Relaxed structures from a DFT study of these cases:
- rutile TiO2 with 1 Ca for Ti and 2 interstitial H in 16 formula units; lowest arrangement found, stress-free
- anatase TiO2 with 1 Ca for Ti and 2 interstitial H in 16 formula units; lowest arrangement found, stress-free

They can include metastable forms, forms that only their symmetry keeps from distorting, and reference structures, such as a clean host or a free molecule. Many lattices were held, and may come from another functional. Learned potentials proposed many of the starting structures, and made any amorphous part.

A crystal, started in the rutile structure (1 Ca, 2 H, 32 O and 15 Ti atoms), loosely relaxed in PBEsol with the lattice free:
50
Lattice="4.6858 4.538 5.9496 4.6811 4.5559 -5.9598 -4.7312 4.6012 -5.9634" pbc="T T T"
O 0.644 8.291 -10.468
Ti -0.084 9.075 -9.011
O 1.387 10.482 -8.984
O 0.81 8.146 -7.539
Ti 2.309 6.987 -7.347
Ti 4.604 4.628 -6.005
O -3.292 5.937 -5.997
O 1.422 5.919 -5.95
O 1.429 10.444 -5.989
O 3.197 7.802 -5.937
Ti 2.346 11.445 -4.552
O 0.774 3.585 -4.517
O -0.951 5.464 -4.489
O 3.746 5.515 -4.499
Ti 2.26 6.76 -4.482
Ti -2.33 6.858 -4.453
O 0.85 8.145 -4.489
O 5.547 8.206 -4.479
O 3.818 10.093 -4.498
O 3.14 3.209 -3.02
Ti 0.002 4.474 -3.047
O 1.44 5.878 -3.026
O 3.172 7.774 -3.039
Ti 0.077 9.108 -2.983
Ti 4.453 9.121 -3.01
O 1.443 10.442 -3.001
H 6.846 9.468 -2.796
O 6.207 10.228 -2.802
O -1.423 3.381 -2.704
O 3.788 10.111 -1.558
Ti 2.262 2.265 -1.488
O 0.871 3.602 -1.506
O 3.806 5.451 -1.485
O -0.825 5.699 -1.532
H -0.227 6.499 -1.506
Ti 2.403 6.728 -1.519
Ti 6.775 6.834 -1.524
O 0.729 8.11 -1.509
O 5.491 8.154 -1.52
O 3.226 7.883 -0.311
O 1.407 5.825 -0.223
Ti 4.582 9.126 -0.053
O 3.209 3.148 -0.012
Ti 0.117 4.512 0.042
Ti 4.645 4.51 0.049
O 7.804 7.757 -0.029
O 3.914 5.343 1.466
Ca 2.368 6.932 1.477
O 3.125 3.216 2.953
O 3.809 5.472 4.417

A crystal, started in the rutile structure (1 Ca, 2 H, 32 O and 15 Ti atoms), loosely relaxed in PBEsol with the lattice free:
50
Lattice="4.6666 4.5446 5.965 4.6731 4.541 -5.9674 -4.7262 4.6002 -5.9622" pbc="T T T"
O 0.691 8.289 -10.414
O 1.453 10.371 -8.889
H 2.466 8.771 -8.652
H 0.115 7.214 -7.464
O 0.722 8.006 -7.422
Ti 2.45 6.617 -7.325
O 1.453 10.415 -5.953
O -3.256 5.933 -5.935
O 1.5 5.868 -5.906
O 3.221 7.757 -5.917
O -0.892 5.452 -4.466
O 3.785 5.512 -4.488
Ti -2.33 6.916 -4.514
Ti 2.362 6.94 -4.47
O 0.872 8.144 -4.462
O 3.86 10.081 -4.472
O 0.845 3.558 -4.445
O 5.623 8.176 -4.422
Ti 2.392 11.404 -4.434
Ti 0.162 4.582 -3.078
Ti 4.561 4.677 -3.073
O 3.185 3.196 -2.972
O 1.479 5.896 -3.016
O -1.478 7.739 -2.961
O 3.23 7.772 -3.002
Ti 0.02 9.022 -2.999
Ti 4.762 9.083 -3.034
O 1.479 10.423 -2.983
O -1.577 3.461 -2.715
O 6.101 10.33 -2.695
Ti 2.225 2.229 -1.485
O 0.844 3.563 -1.525
O 3.84 5.458 -1.462
Ti 2.369 6.825 -1.486
Ti 6.959 6.827 -1.495
O 5.558 8.105 -1.473
O 0.854 8.177 -1.457
O -0.888 5.543 -1.449
O 3.813 10.126 -1.45
O 1.439 5.802 -0.252
O 3.256 7.818 -0.21
Ti -0.038 4.667 -0.112
Ti 4.567 9.126 -0.054
O 3.205 3.166 0.018
Ti 4.71 4.626 0.045
O 7.868 7.731 0.016
Ti 0.003 9.044 0.011
O 3.942 5.343 1.531
Ca 2.294 6.793 1.522
O 3.872 5.459 4.445

A crystal, started in the rutile structure (1 Ca, 2 H, 32 O and 15 Ti atoms), loosely relaxed in PBEsol with the lattice free:
50
Lattice="4.6559 4.5566 5.961 4.6879 4.531 -5.9661 -4.7162 4.5913 -5.9412" pbc="T T T"
O 0.784 8.133 -10.439
Ti 0.124 9.115 -9.004
O 1.407 10.466 -8.994
H -0.203 6.532 -7.514
Ti 2.466 6.734 -7.463
O 0.722 8.077 -7.513
O 1.358 10.359 -6.268
O 1.445 5.924 -5.98
O 3.196 7.751 -5.994
Ti -0.017 9.121 -6.037
O -3.283 5.916 -5.911
O 0.724 3.739 -4.488
O 3.767 5.437 -4.504
O -0.936 5.543 -4.491
Ti 2.38 6.725 -4.521
Ti -2.311 6.903 -4.499
O 5.562 8.119 -4.524
O 0.866 8.243 -4.489
O 3.93 9.942 -4.499
Ca 2.227 11.295 -4.465
Ti 4.739 8.978 -3.134
O -1.521 3.24 -3.002
Ti -0.168 4.619 -3.022
O 1.479 5.874 -3.008
O 3.206 7.774 -3
Ti 0.037 9.039 -3.023
O 6.173 10.413 -3.029
H 2.467 4.26 -2.867
O 3.068 3.468 -2.821
O 1.318 10.381 -2.703
O 3.84 10.294 -1.563
O 0.796 3.654 -1.525
O -0.912 5.531 -1.513
O 3.771 5.526 -1.493
Ti 2.405 6.807 -1.526
Ti 6.946 6.867 -1.539
O 0.801 8.153 -1.495
O 5.497 8.204 -1.494
Ti 2.089 2.277 -1.41
O 7.897 7.778 -0.233
Ti -0.071 4.637 -0.061
O 3.173 3.213 0.008
O 1.464 5.911 -0.016
O 3.153 7.827 -0.039
Ti -0.091 9.01 -0.045
Ti 4.638 9.052 0.026
O 3.834 5.516 1.449
Ti 2.357 6.707 1.472
O 3.192 3.214 2.921
O 3.748 5.486 4.465

A crystal, started in the rutile structure (1 Ca, 2 H, 32 O and 15 Ti atoms), loosely relaxed in PBEsol with the lattice free:
50
Lattice="4.6015 4.7365 5.9602 4.5918 4.7252 -5.9439 -4.5519 4.6754 -5.9514" pbc="T T T"
O -1.471 7.759 -8.889
Ti 2.263 6.827 -7.433
Ti -2.249 7.015 -7.39
H 2.054 9.241 -7.151
O 1.289 8.601 -7.132
O -1.282 7.919 -5.969
Ti -0.111 4.71 -5.896
O 1.298 6.199 -5.938
H 4.242 7.237 -5.865
O 3.435 7.825 -5.902
Ti 4.646 9.627 -5.897
O 3.268 12.632 -5.898
Ti 4.585 14.026 -5.904
O 3.529 5.609 -4.655
O -3.547 3.75 -4.644
O 0.89 3.821 -4.415
O -0.924 5.587 -4.419
Ti 2.227 6.903 -4.388
O 0.982 8.505 -4.381
O 5.546 8.618 -4.409
O 3.632 10.259 -4.412
Ti 4.545 9.311 -2.975
O -1.379 3.209 -2.936
Ti -0.007 4.58 -2.891
Ca 4.556 4.692 -2.904
O 1.402 6.133 -2.903
O 6.026 6.353 -2.924
O 3.271 7.874 -2.945
O -1.298 7.951 -2.919
Ti 0.082 9.289 -2.905
O 5.91 10.97 -2.936
O 0.989 8.521 -1.455
O 0.921 3.853 -1.442
O -0.988 5.519 -1.436
Ti 2.386 7.025 -1.438
Ti 6.844 7.207 -1.41
O 5.525 8.609 -1.445
O 3.623 10.262 -1.439
O 3.588 5.671 -1.191
O 1.35 6.209 0.047
O 5.928 6.241 0.029
O 1.275 1.562 0.077
O 3.268 7.967 0.051
Ti 4.476 4.736 0.181
Ti 2.258 2.326 1.566
O 3.648 5.598 1.576
Ti 6.741 7.018 1.596
Ti 2.305 7.147 1.553
O 5.875 6.175 3.031
O 3.641 5.58 4.478

A crystal, started in the rutile structure (1 Ca, 2 H, 32 O and 15 Ti atoms), loosely relaxed in PBEsol with the lattice free:
50
Lattice="4.6459 4.7675 5.9589 4.6479 4.7732 -5.9648 -4.5167 4.6436 -5.9632" pbc="T T T"
O 1.07 8.584 -10.472
Ti 0.039 9.288 -8.992
O -1.276 7.906 -8.933
O 1.125 8.508 -7.707
Ti 2.357 7.142 -7.421
O 1.396 6.29 -5.985
O -1.35 7.826 -5.966
O 3.275 8.031 -5.965
O 3.596 12.648 -5.959
Ti 4.644 9.324 -5.933
H 4.357 12.013 -5.937
O 1.006 3.894 -4.49
O -0.876 5.571 -4.484
O 3.697 5.663 -4.513
Ti 2.213 7.036 -4.471
Ti -2.136 7.059 -4.475
O 5.615 8.64 -4.47
O 3.797 10.373 -4.491
O 1.163 8.517 -4.198
O -1.286 3.269 -2.984
Ti -0.044 4.721 -2.957
O 1.386 6.199 -2.976
O 5.989 6.35 -2.986
H 4.245 7.304 -3
O -1.252 7.923 -2.993
O 3.476 7.933 -3.007
Ti 4.763 9.713 -3.006
O 6.075 11.004 -2.985
Ti 0.092 9.354 -2.891
O 3.641 5.708 -1.748
Ti 6.88 7.13 -1.568
Ti 2.307 2.409 -1.454
O 0.952 3.842 -1.478
O -0.859 5.594 -1.481
Ti 2.291 6.967 -1.452
O 5.666 8.676 -1.488
O 3.775 10.334 -1.49
O 1.088 8.562 -1.45
Ti 0.073 0.166 0.041
O 1.364 1.522 0.005
Ca 4.672 4.808 0.008
O 1.448 6.219 0.022
O 6.131 6.462 -0.008
O 3.385 7.936 -0.005
Ti 4.658 9.353 -0.033
Ti 2.482 7.097 1.505
Ti 6.839 7.139 1.565
O 3.663 5.725 1.753
O 6.024 6.293 2.984
O 3.716 5.665 4.52

A crystal, started in the rutile structure (1 Ca, 2 H, 32 O and 15 Ti atoms), relaxed in PBEsol with the lattice free:
50
Lattice="4.6503 4.5034 5.9686 4.6355 4.5135 -5.965 -4.7729 4.6356 -5.9764" pbc="T T T"
O 0.56 8.313 -10.448
O 1.271 10.473 -8.96
H 0.056 7.219 -7.493
O 0.635 8.033 -7.461
Ti 2.433 6.767 -7.373
O -3.337 5.955 -5.977
O 1.335 10.414 -5.988
Ti -0.083 4.615 -5.927
O 1.383 5.908 -5.931
O 3.145 7.786 -5.915
O 0.727 3.594 -4.501
O -1.002 5.479 -4.474
O 3.686 5.496 -4.513
Ti -2.344 6.865 -4.473
O 0.758 8.168 -4.476
O 5.518 8.194 -4.452
O 3.754 10.079 -4.472
Ti 2.347 11.338 -4.492
Ti 2.201 6.899 -4.448
Ti 4.481 4.638 -3.117
O 3.109 3.197 -3.006
Ti 0.016 4.466 -3.006
O 1.384 5.892 -3.023
O 3.132 7.767 -3.026
Ti -0.097 9.089 -3.01
Ti 4.649 9.184 -2.95
O 1.346 10.43 -3.001
O -1.467 3.395 -2.675
O 6.024 10.343 -2.735
Ti 2.235 2.183 -1.485
O 0.85 3.588 -1.487
O 3.767 5.445 -1.467
O -0.877 5.679 -1.505
H -0.268 6.467 -1.487
Ti 2.358 6.813 -1.522
Ti 6.735 6.799 -1.498
O 0.685 8.123 -1.495
O 5.449 8.124 -1.483
O 3.718 10.148 -1.51
O 3.169 7.882 -0.279
O 1.358 5.842 -0.226
O 3.172 3.145 0.016
Ti 4.593 4.554 0.048
O 7.761 7.678 -0.007
Ti -0.116 9.077 -0.034
Ti 0.105 4.509 0.057
O 3.849 5.33 1.51
Ca 2.285 6.921 1.515
O 3.165 3.137 2.99
O 3.794 5.43 4.46

A crystal, started in the rutile structure (1 Ca, 2 H, 32 O and 15 Ti atoms), relaxed in r2SCAN+rVV10 with the lattice free:
50
Lattice="4.6422 4.5042 5.9875 4.6305 4.5124 -5.9849 -4.7596 4.6293 -5.9939" pbc="T T T"
O 0.565 8.31 -10.48
O 1.279 10.466 -8.985
H 0.081 7.248 -7.521
O 0.653 8.045 -7.489
Ti 2.436 6.765 -7.406
Ti -0.085 4.612 -5.96
O 1.384 5.905 -5.95
O -3.325 5.952 -5.992
O 1.342 10.408 -6.009
O 3.142 7.782 -5.938
O 0.74 3.583 -4.513
O -0.994 5.468 -4.488
O 3.684 5.5 -4.524
Ti -2.341 6.859 -4.487
Ti 2.201 6.892 -4.47
O 0.762 8.163 -4.488
O 5.516 8.187 -4.468
O 3.752 10.074 -4.486
Ti 2.334 11.341 -4.506
Ti 4.478 4.639 -3.121
O 3.112 3.195 -3.013
Ti 0.024 4.46 -3.026
O 1.384 5.889 -3.031
O 3.13 7.762 -3.032
Ti -0.092 9.077 -3.015
Ti 4.635 9.179 -2.966
O 1.353 10.424 -3.007
O -1.458 3.386 -2.689
O 6.011 10.338 -2.742
Ti 2.23 2.185 -1.493
O 0.854 3.583 -1.491
O 3.76 5.445 -1.473
O -0.879 5.664 -1.507
H -0.28 6.438 -1.489
Ti 2.351 6.818 -1.526
Ti 6.729 6.799 -1.501
O 0.702 8.131 -1.496
O 5.445 8.119 -1.488
O 3.708 10.126 -1.509
O 3.17 7.868 -0.269
O 1.354 5.836 -0.226
O 3.176 3.143 0.017
O 7.754 7.68 -0.006
Ti -0.111 9.076 -0.026
Ti 0.104 4.507 0.057
Ti 4.578 4.558 0.054
O 3.848 5.335 1.516
Ca 2.276 6.912 1.521
O 3.166 3.136 2.999
O 3.788 5.43 4.474

A crystal, started in the rutile structure (1 Ca, 2 H, 32 O and 15 Ti atoms), relaxed in LDA with the lattice free:
50
Lattice="4.6184 4.4492 5.923 4.6084 4.4564 -5.921 -4.725 4.5613 -5.9286" pbc="T T T"
O 0.561 8.159 -10.361
O 1.297 10.299 -8.89
H 0.045 7.061 -7.432
O 0.625 7.89 -7.407
Ti 2.414 6.679 -7.332
Ti -0.072 4.552 -5.899
O -3.287 5.841 -5.923
O 1.402 5.814 -5.887
O 3.126 7.702 -5.873
O 1.358 10.249 -5.938
O 0.736 3.518 -4.466
O 3.684 5.432 -4.479
Ti 2.307 11.2 -4.456
O -0.966 5.411 -4.434
Ti -2.342 6.771 -4.439
Ti 2.214 6.804 -4.428
O 0.758 8.033 -4.443
O 5.483 8.063 -4.418
O 3.748 9.955 -4.441
Ti 4.465 4.559 -3.075
O 3.076 3.169 -2.974
Ti 0.017 4.427 -2.997
O 1.402 5.798 -2.998
O 3.122 7.682 -3.002
Ti -0.093 8.955 -2.98
O 1.365 10.264 -2.974
Ti 4.62 9.06 -2.94
O 6.018 10.195 -2.728
O -1.464 3.375 -2.65
Ti 2.201 2.177 -1.477
O 0.835 3.528 -1.474
O 3.762 5.386 -1.455
O -0.836 5.629 -1.485
H -0.234 6.435 -1.474
Ti 2.346 6.722 -1.516
Ti 6.706 6.704 -1.486
O 0.677 7.968 -1.481
O 5.412 8.007 -1.473
O 3.738 10.043 -1.495
O 3.143 7.803 -0.281
O 1.382 5.747 -0.213
O 3.14 3.118 0.013
O 7.698 7.598 -0.009
Ti -0.107 8.949 -0.017
Ti 0.095 4.468 0.058
Ti 4.565 4.481 0.05
O 3.835 5.274 1.5
Ca 2.298 6.84 1.5
O 3.133 3.109 2.971
O 3.787 5.372 4.427
